Relaxed structures from a DFT study of SiBrI2 adsorbed on Si-terminated NbSi2(10-12)

They can include metastable forms and reference structures, such as a clean host or a free molecule. Learned potentials proposed many of the starting structures, and made any amorphous part.

A slab (BrI2Nb27Si61), relaxed in rev-vdW-DF2 with the first 45 atoms held:
91
Lattice="14.3393 0 0 -4.658 10.7008 0 0 0 25" pbc="T T F"
Si 10.837 1.617 6
Si 6.56 2.243 6.037
Si -0.275 5.184 6
Si 9.787 5.81 6.037
Si 2.952 8.751 6
Si -1.325 9.377 6.037
Si 13.782 0.504 6.487
Si 2.67 4.071 6.487
Si 5.897 7.638 6.487
Nb 8.364 0.541 6.881
Si 4.105 1.081 6.863
Nb 11.592 4.108 6.881
Si 7.332 4.648 6.863
Nb 0.479 7.674 6.881
Si 10.559 8.215 6.863
Nb 0.284 2.986 7.313
Nb 3.511 6.553 7.313
Nb 6.738 10.12 7.313
Nb 1.702 0.082 7.744
Nb 4.929 3.648 7.744
Nb 8.156 7.215 7.744
Si 9.119 3.031 7.763
Si -1.993 6.598 7.763
Si 1.234 10.165 7.763
Si 12.238 1.901 8.138
Si 1.126 5.468 8.138
Si 4.353 9.035 8.138
Si 6.803 2.023 8.588
Si 2.526 2.649 8.626
Si 10.03 5.59 8.588
Si 5.753 6.216 8.626
Si -1.082 9.157 8.588
Si 8.981 9.783 8.626
Si 9.748 0.911 9.076
Si -1.364 4.478 9.076
Si 1.863 8.045 9.076
Nb 4.331 0.947 9.47
Si 0.071 1.487 9.451
Nb 7.558 4.514 9.47
Si 3.298 5.054 9.451
Nb 10.785 8.081 9.47
Si 6.525 8.621 9.451
Nb 10.589 3.393 9.901
Nb -0.523 6.96 9.901
Nb 2.704 10.526 9.901
Nb 11.996 0.497 10.303
Si 5.085 3.422 10.323
Nb 0.896 4.057 10.315
Si 8.307 6.986 10.327
Nb 4.123 7.623 10.309
Si -2.776 10.569 10.345
Si 8.213 2.304 10.709
Si 11.446 5.873 10.715
Si 0.328 9.458 10.729
Si 12.826 3.066 11.185
Si 1.732 6.629 11.159
Si 9.148 9.542 11.184
Si 4.951 10.2 11.177
Si 2.724 2.413 11.257
Si 5.958 5.997 11.261
Si 5.699 1.321 11.708
Si 8.934 4.89 11.712
Si -2.172 8.482 11.717
Nb 0.285 1.374 12.026
Nb 3.541 4.941 12.039
Nb 6.76 8.514 12.037
Si 10.457 1.893 12.209
Si -0.65 5.433 12.202
Si 2.594 9.014 12.193
Nb 6.585 3.768 12.413
Nb 9.812 7.344 12.426
Nb 3.34 0.212 12.516
Si 12.268 0.203 12.938
Nb 7.962 0.88 12.863
Nb 11.188 4.433 12.862
Si 4.388 7.362 12.946
Nb 0.106 7.992 12.866
Si 1.14 3.738 12.966
Si 4.217 2.667 13.198
Si 7.439 6.199 13.216
Si -3.8 9.791 13.171
Si 1.681 6.091 13.529
Si -2.206 6.804 13.548
Si 12.771 2.56 13.583
Si 8.913 3.292 13.604
Si 4.939 9.746 13.576
Si 1.095 10.4 13.581
Si -0.211 8.287 15.396
I -1.923 10.39 15.514
I -1.397 6.529 16.798
Br 1.411 9 16.838

A slab (BrI2Nb27Si61), relaxed in rev-vdW-DF2 with the first 45 atoms held:
91
Lattice="14.3393 0 0 -4.658 10.7008 0 0 0 25" pbc="T T F"
Si 10.837 1.617 6
Si 6.56 2.243 6.037
Si -0.275 5.184 6
Si 9.787 5.81 6.037
Si 2.952 8.751 6
Si -1.325 9.377 6.037
Si 13.782 0.504 6.487
Si 2.67 4.071 6.487
Si 5.897 7.638 6.487
Nb 8.364 0.541 6.881
Si 4.105 1.081 6.863
Nb 11.592 4.108 6.881
Si 7.332 4.648 6.863
Nb 0.479 7.674 6.881
Si 10.559 8.215 6.863
Nb 0.284 2.986 7.313
Nb 3.511 6.553 7.313
Nb 6.738 10.12 7.313
Nb 1.702 0.082 7.744
Nb 4.929 3.648 7.744
Nb 8.156 7.215 7.744
Si 9.119 3.031 7.763
Si -1.993 6.598 7.763
Si 1.234 10.165 7.763
Si 12.238 1.901 8.138
Si 1.126 5.468 8.138
Si 4.353 9.035 8.138
Si 6.803 2.023 8.588
Si 2.526 2.649 8.626
Si 10.03 5.59 8.588
Si 5.753 6.216 8.626
Si -1.082 9.157 8.588
Si 8.981 9.783 8.626
Si 9.748 0.911 9.076
Si -1.364 4.478 9.076
Si 1.863 8.045 9.076
Nb 4.331 0.947 9.47
Si 0.071 1.487 9.451
Nb 7.558 4.514 9.47
Si 3.298 5.054 9.451
Nb 10.785 8.081 9.47
Si 6.525 8.621 9.451
Nb 10.589 3.393 9.901
Nb -0.523 6.96 9.901
Nb 2.704 10.526 9.901
Nb 12.009 0.49 10.314
Si 5.08 3.418 10.326
Nb 0.896 4.056 10.309
Si 8.336 7.003 10.346
Nb 4.111 7.631 10.303
Si -2.8 10.556 10.323
Si 8.219 2.305 10.714
Si 11.44 5.892 10.731
Si 0.33 9.438 10.709
Si 12.846 3.061 11.158
Si 5.92 5.975 11.183
Si 1.724 6.632 11.176
Si 4.941 10.2 11.183
Si 2.731 2.429 11.261
Si 9.179 9.545 11.26
Si 5.706 1.323 11.714
Si 8.939 4.915 11.719
Si -2.186 8.455 11.704
Nb 0.315 1.373 12.04
Nb 3.532 4.946 12.037
Nb 6.738 8.507 12.025
Si 10.466 1.864 12.199
Si -0.632 5.447 12.196
Si 2.573 9.029 12.209
Nb 3.359 0.201 12.415
Nb 6.582 3.778 12.424
Nb 9.797 7.346 12.52
Nb 7.963 0.868 12.865
Si 1.158 3.797 12.947
Nb 11.217 4.421 12.869
Si 4.38 7.34 12.938
Nb 0.079 8.017 12.859
Si 12.254 0.168 12.964
Si 4.208 2.632 13.217
Si 7.309 6.223 13.173
Si -3.664 9.798 13.203
Si 12.796 2.526 13.527
Si 8.906 3.238 13.536
Si 1.716 6.182 13.576
Si -2.13 6.836 13.584
Si 4.891 9.7 13.582
Si 1.03 10.426 13.607
Si 10.904 4.744 15.398
I 9.149 6.819 15.503
Br 9.948 3.21 16.798
I -1.597 5.687 16.863

A slab (BrI2Nb27Si61), relaxed in rev-vdW-DF2 with the first 45 atoms held:
91
Lattice="14.3393 0 0 -4.658 10.7008 0 0 0 25" pbc="T T F"
Si 10.837 1.617 6
Si 6.56 2.243 6.037
Si -0.275 5.184 6
Si 9.787 5.81 6.037
Si 2.952 8.751 6
Si -1.325 9.377 6.037
Si 13.782 0.504 6.487
Si 2.67 4.071 6.487
Si 5.897 7.638 6.487
Nb 8.364 0.541 6.881
Si 4.105 1.081 6.863
Nb 11.592 4.108 6.881
Si 7.332 4.648 6.863
Nb 0.479 7.674 6.881
Si 10.559 8.215 6.863
Nb 0.284 2.986 7.313
Nb 3.511 6.553 7.313
Nb 6.738 10.12 7.313
Nb 1.702 0.082 7.744
Nb 4.929 3.648 7.744
Nb 8.156 7.215 7.744
Si 9.119 3.031 7.763
Si -1.993 6.598 7.763
Si 1.234 10.165 7.763
Si 12.238 1.901 8.138
Si 1.126 5.468 8.138
Si 4.353 9.035 8.138
Si 6.803 2.023 8.588
Si 2.526 2.649 8.626
Si 10.03 5.59 8.588
Si 5.753 6.216 8.626
Si -1.082 9.157 8.588
Si 8.981 9.783 8.626
Si 9.748 0.911 9.076
Si -1.364 4.478 9.076
Si 1.863 8.045 9.076
Nb 4.331 0.947 9.47
Si 0.071 1.487 9.451
Nb 7.558 4.514 9.47
Si 3.298 5.054 9.451
Nb 10.785 8.081 9.47
Si 6.525 8.621 9.451
Nb 10.589 3.393 9.901
Nb -0.523 6.96 9.901
Nb 2.704 10.526 9.901
Nb 11.996 0.497 10.302
Si 5.084 3.422 10.323
Nb 0.898 4.055 10.314
Si 8.307 6.985 10.327
Nb 4.124 7.623 10.308
Si -2.775 10.569 10.346
Si 8.214 2.304 10.708
Si 11.447 5.873 10.716
Si 0.327 9.46 10.729
Si 12.828 3.067 11.186
Si 1.734 6.624 11.157
Si 9.149 9.541 11.18
Si 4.952 10.199 11.176
Si 2.728 2.411 11.264
Si 5.958 5.996 11.26
Si 5.695 1.324 11.707
Si 8.933 4.89 11.713
Si -2.178 8.485 11.718
Nb 0.286 1.373 12.028
Nb 3.542 4.94 12.04
Nb 6.76 8.514 12.037
Si 10.458 1.894 12.209
Si -0.647 5.435 12.205
Si 2.595 9.013 12.194
Nb 6.584 3.768 12.413
Nb 9.811 7.343 12.423
Nb 3.343 0.208 12.524
Si 12.272 0.203 12.937
Nb 7.966 0.884 12.858
Nb 11.188 4.433 12.863
Si 4.387 7.364 12.946
Nb 0.102 7.996 12.863
Si 1.144 3.745 12.963
Si 4.217 2.66 13.212
Si 7.436 6.199 13.216
Si -3.83 9.789 13.169
Si 1.69 6.106 13.532
Si 12.77 2.559 13.585
Si 8.913 3.294 13.606
Si -2.21 6.806 13.551
Si 4.945 9.752 13.575
Si 1.104 10.405 13.581
Si -0.352 8.459 15.348
Br -1.889 10.353 15.379
I -1.586 6.779 16.815
I 1.426 9.323 16.928
